Relaxed surfaces of Pt3Ag2 (R-3m)

Miller indices refer to the conventional cell with roughly a = 2.8 Å, c = 35.5 Å. A slab's termination, or an adsorbate's site, needn't be the most stable one. Unless it was free, the lattice is the bulk crystal's, which may come from another functional.

A (0001) slab (2 Ag and 3 Pt atoms), relaxed in r2SCAN:
5
Lattice="2.7743 0 0 -1.3871 2.4026 0 0 0 23.939" pbc="T T F"
Pt 0 0 7.206
Ag 1.387 0.801 9.569
Pt 0 1.602 11.97
Ag 0 0 14.37
Pt 1.387 0.801 16.733

A (0001) slab with H added as an adsorbate (8 Ag, 1 H and 12 Pt atoms), relaxed in r2SCAN with the first 12 atoms held:
21
Lattice="5.5485 0 0 -2.7743 4.8052 0 0 0 23.939" pbc="T T F"
Pt 0 0 5.956
Pt 2.774 0 5.956
Pt -1.387 2.403 5.956
Pt 1.387 2.403 5.956
Ag 1.387 0.801 8.319
Ag 4.161 0.801 8.319
Ag 0 3.203 8.319
Ag 2.774 3.203 8.319
Pt 0 1.602 10.72
Pt 2.774 1.602 10.72
Pt -1.387 4.004 10.72
Pt 1.387 4.004 10.72
Ag 0.001 0 13.117
Ag 2.773 0 13.117
Ag -1.387 2.404 13.117
Ag 1.387 2.403 13.101
Pt 1.387 0.848 15.51
Pt 4.161 0.801 15.476
Pt 0.041 3.18 15.51
Pt 2.734 3.18 15.51
H -1.387 4.004 16.309

A (0001) slab with H added as an adsorbate (8 Ag, 1 H and 12 Pt atoms), relaxed in r2SCAN with the first 12 atoms held:
21
Lattice="5.5485 0 0 -2.7743 4.8052 0 0 0 23.939" pbc="T T F"
Pt 0 0 5.956
Pt 2.774 0 5.956
Pt -1.387 2.403 5.956
Pt 1.387 2.403 5.956
Ag 1.387 0.801 8.319
Ag 4.161 0.801 8.319
Ag 0 3.203 8.319
Ag 2.774 3.203 8.319
Pt 0 1.602 10.72
Pt 2.774 1.602 10.72
Pt -1.387 4.004 10.72
Pt 1.387 4.004 10.72
Ag 0 0 13.127
Ag -1.386 2.403 13.108
Ag 1.386 2.403 13.108
Ag 0 4.804 13.108
Pt 1.426 0.823 15.515
Pt 4.123 0.823 15.515
Pt 0 3.203 15.47
Pt 2.774 3.159 15.515
H 0 0 16.322

A (0001) slab with H added as an adsorbate (8 Ag, 1 H and 12 Pt atoms), relaxed in r2SCAN with the first 12 atoms held:
21
Lattice="5.5485 0 0 -2.7743 4.8052 0 0 0 23.939" pbc="T T F"
Pt 0 0 5.956
Pt 2.774 0 5.956
Pt -1.387 2.403 5.956
Pt 1.387 2.403 5.956
Ag 1.387 0.801 8.319
Ag 4.161 0.801 8.319
Ag 0 3.203 8.319
Ag 2.774 3.203 8.319
Pt 0 1.602 10.72
Pt 2.774 1.602 10.72
Pt -1.387 4.004 10.72
Pt 1.387 4.004 10.72
Ag 0.001 0 13.109
Ag -1.386 2.404 13.109
Ag 1.386 2.402 13.108
Ag -0.002 4.804 13.126
Pt 1.366 0.832 15.53
Pt 4.18 0.812 15.473
Pt 0.016 3.169 15.53
Pt 2.749 3.189 15.467
H -0.705 4.398 16.514

A (0001) slab with H added as an adsorbate (8 Ag, 1 H and 12 Pt atoms), relaxed in r2SCAN with the first 12 atoms held:
21
Lattice="5.5485 0 0 -2.7743 4.8052 0 0 0 23.939" pbc="T T F"
Pt 0 0 5.956
Pt 2.774 0 5.956
Pt -1.387 2.403 5.956
Pt 1.387 2.403 5.956
Ag 1.387 0.801 8.319
Ag 4.161 0.801 8.319
Ag 0 3.203 8.319
Ag 2.774 3.203 8.319
Pt 0 1.602 10.72
Pt 2.774 1.602 10.72
Pt -1.387 4.004 10.72
Pt 1.387 4.004 10.72
Ag 0.001 0.001 13.109
Ag 2.773 0.001 13.109
Ag -1.387 2.403 13.11
Ag 1.387 2.401 13.109
Pt 4.161 0.8 15.474
Pt 0.001 3.204 15.474
Pt 2.774 3.204 15.474
Pt 1.387 0.801 15.567
H 1.387 0.801 17.097

A (0001) slab with CO added as an adsorbate (8 Ag, 1 C, 1 O and 12 Pt atoms), relaxed in r2SCAN with the first 12 atoms held:
22
Lattice="5.5485 0 0 -2.7743 4.8052 0 0 0 23.939" pbc="T T F"
Pt 0 0 5.956
Pt 2.774 0 5.956
Pt -1.387 2.403 5.956
Pt 1.387 2.403 5.956
Ag 1.387 0.801 8.319
Ag 4.161 0.801 8.319
Ag 0 3.203 8.319
Ag 2.774 3.203 8.319
Pt 0 1.602 10.72
Pt 2.774 1.602 10.72
Pt -1.387 4.004 10.72
Pt 1.387 4.004 10.72
Ag 0.001 0.001 13.13
Ag 2.775 0.004 13.109
Ag 1.391 2.402 13.109
Ag 4.16 2.402 13.11
Pt 0.003 3.206 15.447
Pt 1.423 0.822 15.554
Pt 4.13 0.822 15.553
Pt 2.776 3.166 15.553
C 0.004 0.002 16.839
O 0.002 0.002 18.015

A (0001) slab with CO added as an adsorbate (8 Ag, 1 C, 1 O and 12 Pt atoms), relaxed in r2SCAN with the first 12 atoms held:
22
Lattice="5.5485 0 0 -2.7743 4.8052 0 0 0 23.939" pbc="T T F"
Pt 0 0 5.956
Pt 2.774 0 5.956
Pt -1.387 2.403 5.956
Pt 1.387 2.403 5.956
Ag 1.387 0.801 8.319
Ag 4.161 0.801 8.319
Ag 0 3.203 8.319
Ag 2.774 3.203 8.319
Pt 0 1.602 10.72
Pt 2.774 1.602 10.72
Pt -1.387 4.004 10.72
Pt 1.387 4.004 10.72
Ag 0.003 0 13.116
Ag 2.774 0 13.117
Ag -1.386 2.405 13.117
Ag 1.388 2.403 13.11
Pt 4.164 0.802 15.455
Pt 1.389 0.844 15.554
Pt 0.038 3.185 15.554
Pt 2.741 3.185 15.554
C -1.384 4.005 16.841
O -1.385 4.006 18.017

A (0001) slab with CO added as an adsorbate (8 Ag, 1 C, 1 O and 12 Pt atoms), relaxed in r2SCAN with the first 12 atoms held:
22
Lattice="5.5485 0 0 -2.7743 4.8052 0 0 0 23.939" pbc="T T F"
Pt 0 0 5.956
Pt 2.774 0 5.956
Pt -1.387 2.403 5.956
Pt 1.387 2.403 5.956
Ag 1.387 0.801 8.319
Ag 4.161 0.801 8.319
Ag 0 3.203 8.319
Ag 2.774 3.203 8.319
Pt 0 1.602 10.72
Pt 2.774 1.602 10.72
Pt -1.387 4.004 10.72
Pt 1.387 4.004 10.72
Ag -1.383 2.399 13.111
Ag 1.393 2.4 13.122
Ag -2.76 4.798 13.112
Ag 0.006 4.804 13.111
Pt 4.216 0.77 15.472
Pt -0.011 3.21 15.472
Pt 1.389 0.76 15.586
Pt 2.811 3.224 15.586
C 2.153 1.961 16.992
O 2.169 1.952 18.157

A (0001) slab with CO added as an adsorbate (8 Ag, 1 C, 1 O and 12 Pt atoms), relaxed in r2SCAN with the first 12 atoms held:
22
Lattice="5.5485 0 0 -2.7743 4.8052 0 0 0 23.939" pbc="T T F"
Pt 0 0 5.956
Pt 2.774 0 5.956
Pt -1.387 2.403 5.956
Pt 1.387 2.403 5.956
Ag 1.387 0.801 8.319
Ag 4.161 0.801 8.319
Ag 0 3.203 8.319
Ag 2.774 3.203 8.319
Pt 0 1.602 10.72
Pt 2.774 1.602 10.72
Pt -1.387 4.004 10.72
Pt 1.387 4.004 10.72
Ag 0.01 0.006 13.126
Ag 2.764 0.006 13.126
Ag -1.387 2.403 13.108
Ag 1.387 2.391 13.126
Pt 4.161 0.803 15.483
Pt -0.002 3.203 15.484
Pt 2.776 3.203 15.484
Pt 1.387 0.803 15.619
C 1.387 0.794 17.481
O 1.387 0.787 18.621
